Relaxed structures: Fm-3m Au(100) on P4/nmm LaOCl(001)

2 cells of Au(100) on 1 of LaOCl(001), with [010] along [100]; the film is strained by −0.3% and −0.3% in the plane and +0.5% along its normal. The learned potential PET-MAD placed the film on the substrate, for up to three pairs of terminations. DFT then relaxed up to 6 Å on each side of the interface, with the rest of the substrate held and the rest of the film rigid, and the same atoms of each slab alone.

The interface (12 Au, 6 Cl, 6 La and 6 O atoms), relaxed in r2SCAN+rVV10:
30
Lattice="4.0991 0 0 0 4.0991 0 0 0 46.08" pbc="T T F"
Cl 2.048 0.003 7.038
La 0.003 2.049 8.452
O 0.005 0.001 9.666
O 2.054 2.05 9.663
La 2.052 0.002 10.874
Cl 0 2.05 12.226
Cl 2.05 0 14.029
La 0 2.05 15.36
O 0 0 16.572
O 2.05 2.05 16.572
La 2.05 0 17.784
Cl 0 2.05 19.116
Cl 2.05 0 20.918
La 4.095 2.05 22.242
O 4.095 0.001 23.454
O 2.045 2.05 23.454
La 2.045 0.001 24.666
Cl 4.092 2.051 25.96
Au 1.747 0.181 28.751
Au 3.779 2.242 28.78
Au 3.794 0.184 30.809
Au 1.74 2.231 30.81
Au 1.742 0.181 32.876
Au 3.792 2.23 32.855
Au 3.791 0.18 34.918
Au 1.741 2.23 34.918
Au 1.734 0.17 36.997
Au 3.784 2.22 36.997
Au 3.785 0.171 39.047
Au 1.735 2.22 39.047

The slab of P4/nmm LaOCl(001) alone (6 Cl, 6 La and 6 O atoms), relaxed in r2SCAN+rVV10:
18
Lattice="4.0991 0 0 0 4.0991 0 0 0 33.6" pbc="T T F"
Cl 2.048 0.003 7.267
La 0.003 2.049 8.681
O 0.005 0.001 9.895
O 2.054 2.05 9.892
La 2.052 0.002 11.102
Cl 0 2.05 12.455
Cl 2.05 0 14.258
La 0 2.05 15.589
O 0 0 16.801
O 2.05 2.05 16.801
La 2.05 0 18.014
Cl 0 2.05 19.345
Cl 2.05 0 21.147
La 0 2.049 22.485
O 0.001 0 23.697
O 2.051 2.049 23.697
La 2.05 0 24.911
Cl 4.098 2.048 26.311

The strained slab of Fm-3m Au(100) alone (12 Au atoms), relaxed in r2SCAN+rVV10:
12
Lattice="4.0991 0 0 0 4.0991 0 0 0 24" pbc="T T F"
Au 1.739 0.189 6.88
Au 3.788 2.238 6.88
Au 3.788 0.189 8.922
Au 1.738 2.238 8.922
Au 1.738 0.189 10.981
Au 3.788 2.239 10.981
Au 3.789 0.189 13.035
Au 1.739 2.239 13.035
Au 1.732 0.179 15.115
Au 3.782 2.229 15.115
Au 3.782 0.179 17.164
Au 1.733 2.229 17.164
